Relaxed point defects in GeIrSe (P21)

Each is one defect in a periodic cell, named by the atoms that it adds and removes. Nearby atoms may have rearranged, and its site needn't be the most stable one. Unless it was free, the lattice is the bulk crystal's, which may come from another functional.

One Ge vacancy (Ge23Ir24Se24, charge +2), relaxed in r2SCAN:
71
Lattice="1.075 0 11.4578 8.7131 -6.1298 -5.7213 8.7131 6.1298 -5.7213" pbc="T T T"
Ge 13.844 -0.033 -8.171
Se 10.942 1.571 -6.095
Se 10.779 -4.693 -5.994
Ir 13.286 0.877 -5.965
Ir 10.297 -2.214 -5.468
Ir 10.4 3.805 -5.504
Se 12.636 -1.477 -5.366
Ge 9.28 -0.007 -4.982
Ge 15.45 -0.031 -5.011
Se 6.82 -4.551 -3.573
Se 6.81 1.567 -3.564
Se 12.988 1.565 -3.572
Ge 9.781 3.013 -3.274
Ge 9.748 -3.061 -3.243
Ir 5.879 -2.185 -3.109
Ir 12.044 -2.199 -3.099
Ir 5.884 3.924 -3.112
Ir 12.044 3.933 -3.117
Ir 8.947 -5.228 -2.569
Ir 9.003 0.859 -2.607
Ir 15.179 0.881 -2.612
Ge 17.442 -0.021 -2.481
Ge 5.114 -0.015 -2.445
Ge 11.299 -0.024 -2.449
Se 8.062 -1.48 -2.154
Se 8.078 4.632 -2.187
Se 14.237 -1.508 -2.138
Ge 5.597 -3.052 -0.742
Ge 11.768 -3.056 -0.718
Ge 5.558 3.056 -0.737
Ge 11.754 3.081 -0.737
Se 8.43 -4.517 -0.369
Se 8.408 1.589 -0.353
Se 14.587 1.612 -0.356
Ir 4.518 0.865 -0.239
Ir 10.763 0.877 -0.247
Ir 16.875 0.923 -0.221
Ir 7.778 -2.198 0.235
Ir 7.758 3.911 0.244
Ir 13.962 -2.204 0.264
Se 3.975 -1.478 0.361
Se 10.119 -1.465 0.36
Se 16.347 -1.444 0.392
Se 10.101 4.659 0.359
Ge 6.738 0.009 0.745
Ge 12.93 -0.019 0.753
Se 4.252 1.567 2.147
Se 10.442 1.568 2.15
Se 10.436 -4.562 2.183
Ge 7.215 -3.072 2.448
Ge 13.383 -3.106 2.484
Ge 7.207 3.038 2.458
Ge 13.381 3.046 2.456
Ir 9.502 -2.19 2.613
Ir 9.5 3.933 2.624
Ir 6.453 0.865 3.106
Ir 12.633 0.868 3.106
Ge 2.59 -0.013 3.289
Ge 8.751 -0.014 3.272
Se 5.521 -1.494 3.574
Se 11.695 -1.52 3.59
Se 11.696 4.601 3.58
Ge 9.185 -3.015 4.986
Ge 9.226 3.047 4.982
Se 5.874 1.601 5.37
Ir 2.041 0.867 5.493
Ir 8.203 0.872 5.486
Ir 5.228 -2.193 5.976
Se 7.555 -1.452 6.09
Ge 4.212 0.011 6.479
Ir 3.894 0.861 8.867

One Ir vacancy (Ge24Ir23Se24, charge +1), relaxed in r2SCAN:
71
Lattice="1.075 0 11.4578 8.7131 -6.1298 -5.7213 8.7131 6.1298 -5.7213" pbc="T T T"
Ge 13.85 -0.041 -8.156
Se 10.876 -4.481 -6.097
Se 11.028 1.625 -6.131
Ir 13.314 0.845 -5.955
Ir 10.309 3.903 -5.462
Se 12.536 -1.503 -5.387
Ge 15.451 -0.042 -4.985
Ge 9.237 0.49 -4.966
Se 6.826 -4.58 -3.564
Se 12.985 1.542 -3.563
Se 6.775 1.564 -3.543
Ge 9.755 3.086 -3.223
Ge 9.913 -3.135 -3.1
Ir 5.893 -2.209 -3.118
Ir 5.872 3.922 -3.091
Ir 12.056 3.917 -3.095
Ir 12.068 -2.231 -3.039
Ir 9.031 -5.272 -2.617
Ir 15.18 0.844 -2.612
Ir 9.019 0.877 -2.601
Ge 17.467 -0.047 -2.466
Ge 11.333 -0.052 -2.418
Ge 5.11 -0.043 -2.43
Se 8.093 -1.53 -2.172
Se 14.287 -1.516 -2.149
Se 8.06 4.622 -2.133
Ge 5.59 -3.078 -0.744
Ge 11.789 -3.076 -0.685
Ge 5.532 3.126 -0.673
Ge 11.769 3.063 -0.722
Se 8.415 -4.555 -0.346
Se 8.41 1.592 -0.35
Se 14.563 1.569 -0.347
Ir 16.913 0.831 -0.237
Ir 4.536 0.88 -0.239
Ir 10.753 0.86 -0.239
Ir 7.752 -2.21 0.253
Ir 13.96 -2.21 0.264
Ir 7.782 3.909 0.253
Se 3.93 -1.473 0.359
Se 10.109 -1.471 0.379
Se 16.286 -1.483 0.39
Se 10.124 4.647 0.351
Ge 0.64 0.013 0.714
Ge 6.726 -0.002 0.714
Ge 12.925 -0.029 0.75
Se 10.446 1.565 2.149
Se 10.451 -4.572 2.15
Se 4.27 1.565 2.151
Ge 7.132 -3.098 2.383
Ge 7.212 3.039 2.444
Ge 13.341 -3.049 2.499
Ge 13.392 3.03 2.454
Ir 9.503 -2.191 2.615
Ir 9.519 3.918 2.61
Ir 12.631 0.848 3.087
Ir 6.466 0.867 3.101
Ge 8.75 -0.002 3.229
Ge 2.607 -0.034 3.28
Se 5.528 -1.507 3.579
Se 11.702 -1.479 3.647
Se 11.705 4.62 3.582
Ge 8.895 -3.18 4.711
Ge 9.191 3.11 4.971
Se 5.859 1.591 5.365
Ir 2.05 0.856 5.486
Ir 8.196 0.886 5.464
Ir 5.255 -2.208 5.977
Se 7.625 -1.48 6.1
Ge 4.231 -0.01 6.486
Ir 3.91 0.867 8.853

One Ir vacancy (Ge24Ir23Se24, charge -3), relaxed in r2SCAN:
71
Lattice="1.075 0 11.4578 8.7131 -6.1298 -5.7213 8.7131 6.1298 -5.7213" pbc="T T T"
Ge 13.88 0.027 -8.196
Se 10.971 -4.521 -6.093
Se 10.955 1.573 -6.069
Ir 13.3 0.869 -5.964
Ir 10.333 -2.186 -5.452
Ir 10.318 3.91 -5.469
Se 12.664 -1.462 -5.371
Ge 9.298 -0.011 -4.957
Ge 15.543 0.076 -5.016
Se 6.799 1.565 -3.572
Se 12.998 1.562 -3.55
Se 6.847 -4.532 -3.47
Ge 9.713 -3.203 -3.282
Ge 9.703 3.073 -3.242
Ir 5.846 -2.196 -3.1
Ir 12.043 -2.191 -3.125
Ir 5.857 3.919 -3.101
Ir 11.984 3.957 -3.102
Ir 8.985 0.877 -2.6
Ir 15.202 0.857 -2.587
Ge 5.116 -0.023 -2.454
Ge 11.278 -0.035 -2.448
Ge 17.486 -0.012 -2.406
Se 8.046 -1.486 -2.137
Se 14.254 -1.5 -2.142
Se 8.019 4.642 -2.138
Ge 11.747 -3.083 -0.762
Ge 5.606 -3.07 -0.73
Ge 5.589 3.081 -0.73
Ge 11.74 3.087 -0.734
Se 8.392 -4.538 -0.538
Ir 4.589 0.874 -0.252
Se 8.403 1.594 -0.334
Se 14.63 1.588 -0.303
Ir 10.748 0.865 -0.242
Ir 16.976 0.868 -0.166
Ir 7.754 -2.193 0.276
Ir 13.929 -2.196 0.26
Ir 7.759 3.925 0.269
Se 3.94 -1.47 0.362
Se 10.097 -1.488 0.36
Se 16.285 -1.466 0.39
Se 10.096 4.676 0.354
Ge 12.925 0.006 0.745
Ge 0.708 -0.004 0.795
Ge 6.748 0.001 0.753
Se 10.41 -4.569 2.142
Se 4.236 1.556 2.151
Se 10.429 1.564 2.159
Ge 7.204 -3.104 2.449
Ge 13.36 -3.088 2.452
Ge 7.199 3.047 2.46
Ge 13.373 3.03 2.462
Ir 9.491 -2.205 2.641
Ir 9.498 3.934 2.635
Ir 6.453 0.871 3.116
Ir 12.62 0.858 3.115
Ge 2.309 0.032 3.173
Ge 8.737 -0.03 3.286
Se 5.48 -1.494 3.572
Se 11.701 -1.506 3.566
Se 11.698 4.621 3.583
Ge 9.226 -3.054 5.026
Ge 9.212 3.072 5.005
Se 5.862 1.592 5.382
Ir 2.074 0.847 5.473
Ir 8.209 0.863 5.487
Ir 5.208 -2.207 5.981
Se 7.551 -1.474 6.095
Ge 4.193 0 6.442
Ir 3.909 0.869 8.83

One Ir vacancy (Ge24Ir23Se24, charge -2, atomic moments summing to 0.8 μB), relaxed in r2SCAN:
71
Lattice="1.075 0 11.4578 8.7131 -6.1298 -5.7213 8.7131 6.1298 -5.7213" pbc="T T T"
Ge 13.878 0.027 -8.188
Se 10.973 -4.515 -6.1
Se 10.947 1.584 -6.067
Ir 13.29 0.869 -5.959
Ir 10.314 -2.199 -5.455
Ir 10.311 3.922 -5.461
Se 12.653 -1.466 -5.364
Ge 9.292 -0.008 -4.964
Ge 15.535 0.074 -5.024
Se 6.802 1.564 -3.569
Se 6.836 -4.522 -3.495
Se 12.988 1.565 -3.548
Ge 9.721 -3.206 -3.289
Ge 9.701 3.066 -3.236
Ir 5.848 -2.201 -3.104
Ir 12.035 -2.209 -3.11
Ir 5.865 3.926 -3.102
Ir 11.983 3.963 -3.097
Ir 8.991 0.859 -2.605
Ir 15.193 0.86 -2.594
Ge 5.121 -0.024 -2.45
Ge 11.283 -0.038 -2.442
Ge 17.475 -0.014 -2.42
Se 8.051 -1.516 -2.141
Se 14.242 -1.502 -2.145
Se 8.027 4.641 -2.145
Ge 5.602 -3.073 -0.728
Ge 11.747 -3.081 -0.74
Ge 5.587 3.082 -0.732
Ge 11.737 3.086 -0.728
Se 8.415 -4.538 -0.536
Se 8.402 1.59 -0.342
Se 14.611 1.588 -0.313
Ir 4.586 0.874 -0.247
Ir 10.746 0.865 -0.239
Ir 16.956 0.871 -0.179
Ir 7.759 -2.202 0.265
Ir 13.928 -2.195 0.261
Ir 7.763 3.93 0.259
Se 3.938 -1.468 0.364
Se 10.098 -1.485 0.362
Se 16.277 -1.466 0.386
Se 10.097 4.677 0.359
Ge 0.671 0.016 0.703
Ge 6.752 -0.003 0.75
Ge 12.921 0.006 0.75
Se 10.414 -4.569 2.157
Se 4.252 1.558 2.15
Se 10.428 1.564 2.16
Ge 7.208 -3.105 2.445
Ge 13.368 -3.086 2.457
Ge 7.201 3.045 2.455
Ge 13.371 3.03 2.464
Ir 9.493 -2.203 2.64
Ir 9.498 3.933 2.632
Ir 6.457 0.872 3.115
Ir 12.617 0.862 3.123
Ge 2.412 0.04 3.244
Ge 8.739 -0.028 3.286
Se 5.488 -1.497 3.574
Se 11.697 -1.502 3.577
Se 11.695 4.623 3.585
Ge 9.208 -3.052 5.015
Ge 9.206 3.073 5.003
Se 5.863 1.594 5.38
Ir 2.087 0.848 5.498
Ir 8.206 0.865 5.488
Ir 5.21 -2.205 5.983
Se 7.551 -1.472 6.094
Ge 4.207 0 6.454
Ir 3.917 0.872 8.833

One Se vacancy (Ge24Ir24Se23, charge -2), loosely relaxed in r2SCAN:
71
Lattice="1.075 0 11.4578 8.7131 -6.1298 -5.7213 8.7131 6.1298 -5.7213" pbc="T T T"
Ge 13.845 -0.011 -8.18
Se 10.941 -4.53 -6.083
Se 10.95 1.595 -6.093
Ir 13.291 0.87 -5.971
Ir 10.302 -2.19 -5.46
Ir 10.284 3.937 -5.483
Se 12.651 -1.464 -5.365
Ge 9.286 0.012 -4.963
Ge 15.468 0.016 -4.983
Se 6.79 -4.53 -3.551
Se 6.845 1.558 -3.554
Se 13 1.574 -3.575
Ge 9.863 -3.184 -3.329
Ge 9.758 3.079 -3.288
Ir 5.821 -2.274 -3.05
Ir 12.068 -2.201 -3.093
Ir 5.89 3.938 -3.106
Ir 12.042 3.934 -3.1
Ir 9.006 -5.264 -2.614
Ir 9.072 0.938 -2.617
Ir 15.181 0.864 -2.605
Ge 11.325 -0.007 -2.452
Ge 5.173 -0.099 -2.381
Ge 17.468 -0.009 -2.435
Se 14.246 -1.506 -2.128
Se 8.083 4.629 -2.15
Ge 5.611 -3.057 -0.749
Ge 11.736 -3.039 -0.707
Ge 5.575 3.076 -0.737
Ge 11.736 3.074 -0.734
Se 8.396 1.599 -0.36
Se 14.552 1.604 -0.357
Se 8.384 -4.52 -0.35
Ir 10.733 0.873 -0.261
Ir 4.562 0.876 -0.23
Ir 16.901 0.881 -0.228
Se 9.968 -1.49 0.215
Ir 7.651 -2.257 0.293
Ir 13.923 -2.205 0.273
Ir 7.745 3.937 0.263
Se 3.922 -1.474 0.352
Se 16.264 -1.464 0.364
Se 10.087 4.671 0.36
Ge 0.567 0.013 0.718
Ge 6.725 -0.043 0.721
Ge 12.889 -0.006 0.736
Se 10.434 1.555 2.148
Se 10.44 -4.547 2.175
Se 4.276 1.56 2.161
Ge 13.392 3.046 2.43
Ge 7.231 -3.084 2.455
Ge 13.386 -3.095 2.472
Ge 7.213 3.034 2.46
Ir 9.495 3.942 2.622
Ir 9.515 -2.218 2.665
Ir 6.471 0.862 3.108
Ir 12.627 0.865 3.107
Ge 8.749 -0.051 3.298
Ge 2.591 -0.026 3.311
Se 5.544 -1.506 3.566
Se 11.72 -1.499 3.564
Se 11.695 4.627 3.574
Ge 9.191 -3.027 5.014
Ge 9.196 3.068 4.982
Se 5.856 1.585 5.379
Ir 2.034 0.873 5.497
Ir 8.201 0.875 5.499
Ir 5.128 -2.217 5.934
Se 7.586 -1.477 6.204
Ge 4.2 -0.011 6.473
Ir 3.931 0.862 8.841

One Se vacancy (Ge24Ir24Se23, charge -4), loosely relaxed in r2SCAN:
71
Lattice="1.075 0 11.4578 8.7131 -6.1298 -5.7213 8.7131 6.1298 -5.7213" pbc="T T T"
Ge 13.854 -0.031 -8.177
Se 10.949 -4.521 -6.071
Se 10.953 1.594 -6.098
Ir 13.3 0.868 -5.974
Ir 10.345 -2.199 -5.468
Ir 10.283 3.938 -5.479
Se 12.666 -1.478 -5.373
Ge 9.3 -0.021 -4.966
Ge 15.473 0.007 -4.992
Se 6.841 1.546 -3.552
Se 12.992 1.572 -3.576
Se 6.81 -4.547 -3.548
Ge 9.74 3.085 -3.279
Ge 9.606 -2.839 -3.167
Ir 12.059 -2.204 -3.123
Ir 5.885 3.906 -3.089
Ir 12.032 3.939 -3.104
Ir 5.855 -2.276 -3.029
Ir 9.028 -5.241 -2.614
Ir 9.075 0.917 -2.629
Ir 15.19 0.859 -2.622
Ge 11.318 -0.031 -2.457
Ge 5.175 -0.103 -2.382
Ge 17.472 -0.021 -2.425
Se 8.087 4.651 -2.153
Se 14.261 -1.513 -2.147
Ge 5.611 -3.066 -0.755
Ge 11.722 -3.03 -0.738
Ge 5.587 3.065 -0.736
Ge 11.726 3.074 -0.745
Se 8.383 -4.515 -0.364
Se 8.396 1.587 -0.368
Se 14.556 1.598 -0.369
Ir 10.734 0.866 -0.263
Ir 4.573 0.869 -0.233
Ir 16.908 0.881 -0.225
Se 9.971 -1.501 0.248
Ir 7.633 -2.257 0.281
Ir 13.895 -2.221 0.26
Se 3.922 -1.479 0.345
Ir 7.74 3.917 0.262
Se 16.258 -1.475 0.368
Se 10.082 4.67 0.351
Ge 0.585 0.033 0.746
Ge 6.726 -0.046 0.723
Ge 12.888 -0.019 0.726
Se 10.446 -4.553 2.178
Se 4.264 1.574 2.161
Se 10.441 1.55 2.15
Ge 7.255 -3.088 2.446
Ge 13.423 3.049 2.415
Ge 13.383 -3.096 2.461
Ge 7.219 3.036 2.46
Ir 9.503 3.929 2.632
Ir 9.524 -2.239 2.713
Ir 6.476 0.861 3.105
Ir 12.649 0.869 3.091
Ge 8.75 -0.069 3.309
Ge 2.576 0 3.275
Se 5.545 -1.512 3.543
Se 11.753 -1.503 3.557
Se 11.714 4.622 3.577
Ge 9.199 3.068 4.992
Ge 9.218 -3.031 5.05
Se 5.85 1.577 5.374
Ir 2.028 0.884 5.488
Ir 8.203 0.868 5.498
Ir 5.109 -2.228 5.914
Se 7.572 -1.484 6.195
Ge 4.191 -0.018 6.465
Ir 3.939 0.852 8.841

One Se vacancy (Ge24Ir24Se23, charge -1, atomic moments summing to 0.9 μB), relaxed in r2SCAN:
71
Lattice="1.075 0 11.4578 8.7131 -6.1298 -5.7213 8.7131 6.1298 -5.7213" pbc="T T T"
Ge 13.843 -0.023 -8.174
Se 10.94 -4.531 -6.089
Se 10.941 1.593 -6.088
Ir 13.278 0.86 -5.965
Ir 10.296 -2.19 -5.469
Ir 10.287 3.935 -5.481
Se 12.645 -1.47 -5.369
Ge 9.286 0.015 -4.962
Ge 15.462 0.01 -4.981
Se 6.803 -4.553 -3.551
Se 6.846 1.554 -3.555
Se 12.995 1.57 -3.571
Ge 9.873 -3.207 -3.352
Ge 9.762 3.078 -3.283
Ir 12.061 -2.199 -3.097
Ir 5.89 3.932 -3.104
Ir 12.048 3.932 -3.095
Ir 5.865 -2.26 -3.01
Ir 9.003 -5.261 -2.609
Ir 9.071 0.941 -2.614
Ir 15.178 0.869 -2.606
Ge 5.168 -0.077 -2.389
Ge 11.324 -0.005 -2.447
Ge 17.467 -0.011 -2.438
Se 14.246 -1.503 -2.132
Se 8.082 4.624 -2.147
Ge 5.569 -3.073 -0.721
Ge 11.73 -3.033 -0.711
Ge 5.577 3.074 -0.736
Ge 11.753 3.075 -0.722
Se 8.381 -4.523 -0.352
Se 8.402 1.603 -0.358
Se 14.561 1.605 -0.351
Ir 10.739 0.875 -0.253
Ir 4.56 0.878 -0.237
Ir 16.905 0.879 -0.232
Se 9.967 -1.482 0.221
Ir 7.634 -2.245 0.251
Ir 13.922 -2.203 0.269
Ir 7.751 3.937 0.262
Se 3.916 -1.471 0.356
Se 16.263 -1.467 0.364
Se 10.093 4.668 0.362
Ge 0.569 0.007 0.714
Ge 6.724 -0.028 0.718
Ge 12.895 -0.004 0.739
Se 10.439 -4.55 2.164
Se 4.275 1.561 2.159
Se 10.439 1.559 2.154
Ge 7.216 -3.081 2.433
Ge 13.383 -3.092 2.468
Ge 7.213 3.034 2.459
Ge 13.411 3.046 2.455
Ir 9.5 -2.213 2.634
Ir 9.499 3.94 2.623
Ir 6.466 0.862 3.109
Ir 12.635 0.865 3.114
Ge 2.598 -0.028 3.307
Ge 8.745 -0.046 3.292
Se 5.542 -1.504 3.576
Se 11.704 -1.498 3.562
Se 11.696 4.627 3.578
Ge 9.184 -3.03 4.997
Ge 9.192 3.066 4.983
Se 5.856 1.589 5.377
Ir 2.021 0.876 5.486
Ir 8.198 0.87 5.498
Ir 5.168 -2.208 5.963
Se 7.591 -1.477 6.21
Ge 4.205 -0.004 6.47
Ir 3.926 0.864 8.836

One Se vacancy (Ge24Ir24Se23, charge -3, atomic moments summing to 0.9 μB), loosely relaxed in r2SCAN:
71
Lattice="1.075 0 11.4578 8.7131 -6.1298 -5.7213 8.7131 6.1298 -5.7213" pbc="T T T"
Ge 13.851 -0.027 -8.18
Se 10.945 -4.522 -6.071
Se 10.948 1.592 -6.096
Ir 13.288 0.859 -5.969
Ir 10.33 -2.198 -5.462
Ir 10.289 3.937 -5.48
Se 12.655 -1.48 -5.378
Ge 9.296 -0.012 -4.963
Ge 15.467 0.004 -4.988
Se 6.844 1.545 -3.555
Se 12.992 1.568 -3.574
Se 6.813 -4.55 -3.544
Ge 9.745 3.082 -3.281
Ge 9.658 -2.901 -3.181
Ir 12.069 -2.199 -3.12
Ir 5.884 3.915 -3.103
Ir 12.038 3.936 -3.105
Ir 5.883 -2.27 -2.998
Ir 9.024 -5.25 -2.612
Ir 9.074 0.923 -2.623
Ir 15.187 0.861 -2.616
Ge 11.32 -0.025 -2.456
Ge 5.174 -0.094 -2.383
Ge 17.474 -0.017 -2.429
Se 8.084 4.641 -2.152
Se 14.258 -1.511 -2.14
Ge 5.587 -3.077 -0.73
Ge 11.733 -3.039 -0.735
Ge 5.583 3.068 -0.74
Ge 11.731 3.074 -0.742
Se 8.387 -4.527 -0.361
Se 8.396 1.589 -0.364
Se 14.556 1.6 -0.363
Ir 10.734 0.867 -0.263
Ir 4.569 0.872 -0.234
Ir 16.906 0.882 -0.227
Se 9.977 -1.495 0.236
Ir 7.642 -2.252 0.259
Ir 13.912 -2.214 0.265
Ir 7.738 3.918 0.266
Se 3.919 -1.473 0.351
Se 16.265 -1.471 0.365
Se 10.082 4.668 0.35
Ge 0.585 0.029 0.74
Ge 6.726 -0.036 0.722
Ge 12.893 -0.012 0.729
Se 10.443 1.556 2.148
Se 10.443 -4.552 2.171
Se 4.266 1.574 2.159
Ge 7.227 -3.084 2.439
Ge 13.439 3.05 2.426
Ge 13.378 -3.097 2.463
Ge 7.22 3.034 2.463
Ir 9.504 3.932 2.629
Ir 9.506 -2.225 2.663
Ir 6.47 0.861 3.105
Ir 12.646 0.87 3.098
Ge 8.749 -0.056 3.298
Ge 2.581 -0.006 3.279
Se 5.544 -1.508 3.55
Se 11.724 -1.503 3.555
Se 11.714 4.621 3.576
Ge 9.205 -3.027 5.029
Ge 9.201 3.065 4.989
Se 5.853 1.578 5.376
Ir 2.029 0.878 5.488
Ir 8.201 0.866 5.497
Ir 5.118 -2.228 5.927
Se 7.574 -1.487 6.206
Ge 4.194 -0.019 6.467
Ir 3.935 0.853 8.841

One interstitial Ge atom (Ge25Ir24Se24, charge +2), loosely relaxed in r2SCAN:
73
Lattice="1.075 0 11.4578 8.7131 -6.1298 -5.7213 8.7131 6.1298 -5.7213" pbc="T T T"
Ge 13.833 -0.001 -8.179
Se 10.986 -4.464 -6.121
Se 10.881 1.591 -6.127
Ir 13.254 0.906 -5.965
Ir 10.113 3.902 -5.706
Ir 10.274 -2.199 -5.47
Se 12.617 -1.449 -5.369
Ge 9.236 -0.022 -5.014
Ge 15.411 0.013 -5.003
Ge 10.061 5.237 -3.692
Se 6.868 -4.581 -3.607
Se 6.794 1.569 -3.576
Se 12.946 1.596 -3.537
Ge 9.93 2.799 -3.433
Ge 9.753 -3.088 -3.246
Ir 5.889 -2.203 -3.099
Ir 12.035 -2.187 -3.105
Ir 5.852 3.947 -3.125
Ir 12.063 3.946 -2.908
Ge 17.37 -0.01 -2.596
Ir 8.994 0.819 -2.634
Ir 15.142 0.901 -2.618
Ir 9.006 -5.237 -2.508
Ge 5.137 -0.028 -2.439
Ge 11.293 -0.035 -2.41
Se 8.068 -1.506 -2.141
Se 14.209 -1.478 -2.143
Se 7.998 4.597 -2.121
Ge 5.551 3.075 -0.751
Ge 5.561 -3.031 -0.726
Ge 11.716 -2.996 -0.713
Ge 11.748 3.081 -0.637
Se 8.378 1.6 -0.371
Se 8.393 -4.498 -0.32
Ir 16.843 0.91 -0.306
Se 14.529 1.622 -0.347
Ge 0.508 0.034 -0.154
Ir 4.55 0.858 -0.237
Ir 10.717 0.879 -0.226
Ir 7.725 3.935 0.246
Ir 7.745 -2.186 0.262
Ir 13.888 -2.174 0.258
Se 16.216 -1.454 0.336
Se 10.07 4.683 0.333
Se 3.881 -1.502 0.373
Se 10.072 -1.445 0.364
Ge 6.733 0.007 0.738
Ge 12.887 0.016 0.742
Se 4.322 1.614 2.137
Se 10.421 -4.528 2.177
Se 10.41 1.584 2.152
Ge 13.41 3.009 2.444
Ge 7.166 3.064 2.446
Ge 7.207 -3.062 2.46
Ge 13.361 -3.065 2.457
Ir 9.501 -2.178 2.622
Ir 9.438 3.94 2.554
Ir 6.475 0.888 3.115
Ir 12.616 0.87 3.102
Ge 8.751 -0.004 3.27
Se 11.692 4.613 3.41
Se 5.626 -1.48 3.605
Se 11.683 -1.487 3.581
Ge 3.015 0.11 3.589
Ge 9.055 3.062 4.893
Ge 9.149 -2.992 4.978
Se 5.835 1.625 5.374
Ir 2.024 0.915 5.529
Ir 8.16 0.867 5.475
Ir 5.232 -2.19 6.003
Se 7.547 -1.452 6.103
Ge 4.242 0.012 6.498
Ir 3.922 0.886 8.812

One interstitial Ge atom (Ge25Ir24Se24, charge +4), loosely relaxed in r2SCAN:
73
Lattice="1.075 0 11.4578 8.7131 -6.1298 -5.7213 8.7131 6.1298 -5.7213" pbc="T T T"
Ge 13.853 0.028 -8.219
Se 10.914 -4.545 -6.088
Se 10.962 1.595 -6.086
Ir 13.295 0.859 -5.98
Ir 10.304 -2.209 -5.476
Ir 10.326 3.935 -5.465
Se 12.596 -1.421 -5.351
Ge 9.301 -0.006 -5.001
Ge 15.463 0.017 -4.963
Se 6.818 -4.551 -3.595
Se 6.817 1.561 -3.584
Se 12.99 1.56 -3.576
Ge 9.732 -3.111 -3.278
Ge 9.757 3.016 -3.269
Ir 5.87 3.957 -3.161
Ir 5.886 -2.2 -3.119
Ir 12.044 -2.224 -3.099
Ir 12.046 3.909 -3.102
Ir 8.978 -5.284 -2.608
Ir 9.007 0.843 -2.638
Ir 15.177 0.869 -2.6
Ge 5.109 -0.031 -2.491
Ge 11.304 -0.028 -2.454
Ge 17.496 0.024 -2.445
Se 8.084 -1.534 -2.169
Se 14.184 -1.45 -2.091
Se 8.041 4.606 -2.128
Ge 5.229 3.19 -1.007
Ge 5.594 -3.098 -0.78
Ge 11.737 -3.071 -0.715
Ge 11.773 3.039 -0.729
Se 8.397 -4.569 -0.355
Se 8.472 1.561 -0.391
Se 14.58 1.603 -0.345
Ir 10.766 0.846 -0.242
Ir 4.564 0.875 -0.233
Ir 16.914 0.87 -0.241
Ir 7.79 -2.279 0.236
Ir 13.925 -2.198 0.263
Ir 7.763 3.926 0.296
Se 3.952 -1.494 0.354
Se 10.121 -1.49 0.355
Se 16.271 -1.453 0.352
Se 10.094 4.648 0.368
Ge 6.772 -0.223 0.735
Ge 0.576 -0.007 0.748
Ge 12.934 0.014 0.755
Ge 6.271 2.175 0.967
Se 10.441 -4.556 2.152
Se 10.449 1.57 2.156
Se 4.101 1.536 2.256
Ge 13.29 -3.091 2.385
Ge 7.238 -3.114 2.472
Ge 13.378 3.04 2.458
Ir 9.51 -2.207 2.615
Ir 9.531 3.958 2.63
Ge 7.351 3.216 2.968
Ir 6.45 0.913 3.094
Ir 12.628 0.871 3.117
Ge 2.477 -0.145 3.34
Ge 8.787 -0.028 3.295
Se 5.529 -1.516 3.568
Se 11.686 -1.494 3.58
Se 11.718 4.632 3.595
Ge 9.196 -3.059 4.986
Ge 9.253 3.053 5.091
Se 5.856 1.581 5.395
Ir 2.014 0.849 5.495
Ir 8.194 0.864 5.476
Ir 5.215 -2.197 5.976
Se 7.556 -1.472 6.074
Ge 4.186 -0.02 6.468
Ir 3.907 0.865 8.844

One interstitial Ge atom (Ge25Ir24Se24, charge -2), loosely relaxed in r2SCAN:
73
Lattice="1.075 0 11.4578 8.7131 -6.1298 -5.7213 8.7131 6.1298 -5.7213" pbc="T T T"
Ge 13.864 0.019 -8.239
Se 10.975 1.612 -6.096
Se 11.036 -4.539 -6.032
Ir 13.3 0.89 -6.014
Ir 10.297 -2.21 -5.462
Se 12.596 -1.437 -5.495
Ir 10.384 3.948 -5.454
Ge 9.327 -0.012 -4.987
Ge 15.424 -0.017 -5.018
Se 6.822 -4.548 -3.613
Se 6.841 1.564 -3.622
Se 13.01 1.561 -3.591
Ge 9.775 -3.101 -3.277
Ge 9.755 3.028 -3.295
Ir 5.851 3.979 -3.273
Ir 5.915 -2.21 -3.158
Ir 12.089 -2.196 -3.1
Ir 12.039 3.88 -3.065
Ir 8.981 -5.283 -2.64
Ge 5.156 -0.039 -2.55
Ir 15.201 0.85 -2.636
Ir 9.024 0.852 -2.635
Ge 17.513 -0.068 -2.414
Ge 11.313 -0.025 -2.449
Se 8.102 -1.515 -2.173
Se 8.041 4.626 -2.247
Se 14.291 -1.495 -2.142
Ge 5.497 3.113 -1.091
Ge 5.582 -3.032 -0.77
Ge 11.725 -3.079 -0.658
Ge 11.722 3.09 -0.674
Se 8.343 -4.556 -0.365
Ir 4.661 0.877 -0.416
Se 8.365 1.591 -0.389
Se 14.582 1.594 -0.373
Ir 16.927 0.875 -0.256
Ir 10.738 0.879 -0.238
Ir 7.504 3.862 0.126
Ir 7.722 -2.226 0.248
Ir 13.931 -2.204 0.22
Se 16.298 -1.46 0.271
Se 10.07 -1.457 0.373
Se 4.006 -1.413 0.392
Se 9.957 4.604 0.425
Ge 0.626 0.016 0.717
Ge 6.752 -0.029 0.718
Ge 12.918 0.004 0.716
Ge 5.371 2.455 1.291
Se 10.419 -4.587 2.218
Se 10.467 1.569 2.181
Ge 7.226 -3.098 2.443
Ge 13.338 -3.094 2.386
Ge 7.433 3.09 2.499
Ge 13.414 3.053 2.472
Ir 9.512 -2.229 2.642
Ir 9.639 3.866 2.83
Ir 6.577 0.865 3.128
Ir 12.652 0.871 3.092
Se 4.059 1.467 3.088
Ge 8.815 -0.041 3.283
Ge 2.383 -0.243 3.428
Se 5.545 -1.516 3.573
Se 11.72 -1.502 3.56
Ge 9.234 -3.073 4.983
Ge 9.309 3.045 5.076
Se 5.926 1.579 5.396
Ir 8.257 0.854 5.493
Ir 1.929 0.835 5.594
Ir 5.206 -2.212 5.978
Se 7.573 -1.487 6.047
Ge 4.148 -0.032 6.463
Ir 3.95 0.85 8.798
Se 3.123 -1.482 9.325
